Relaxed structures from a DFT study of gaseous IrO2I2; name: diiododioxoiridium

They can include metastable forms and fragments. An ion may have rearranged or come apart. Learned potentials proposed many of the starting structures.

The neutral form of IrO2I2 (2 I, 1 Ir and 2 O atoms, doublet), relaxed in ωB97X-D3(BJ):
5
pbc="F F F"
Ir 0.062 0.009 -0.384
O 1.545 -0.599 -0.971
O -1.159 0.657 -1.384
I -0.96 -1.669 1.209
I 0.511 1.601 1.53

The cation of IrO2I2 (2 I, 1 Ir and 2 O atoms, charge +1, singlet), relaxed in ωB97X-D3(BJ):
5
pbc="F F F"
Ir 0.238 0.358 -0.946
O 1.632 -0.411 -1.406
O -1.158 1.003 -1.566
I -0.945 -1.584 2.35
I 0.232 0.632 1.567

The anion of IrO2I2 (2 I, 1 Ir and 2 O atoms, charge -1, singlet), relaxed in ωB97X-D3(BJ):
5
pbc="F F F"
Ir 0 0 0.003
O 1.521 -0.674 0.292
O -1.522 0.674 -0.283
I -1.021 -2.462 -0.355
I 1.022 2.462 0.343
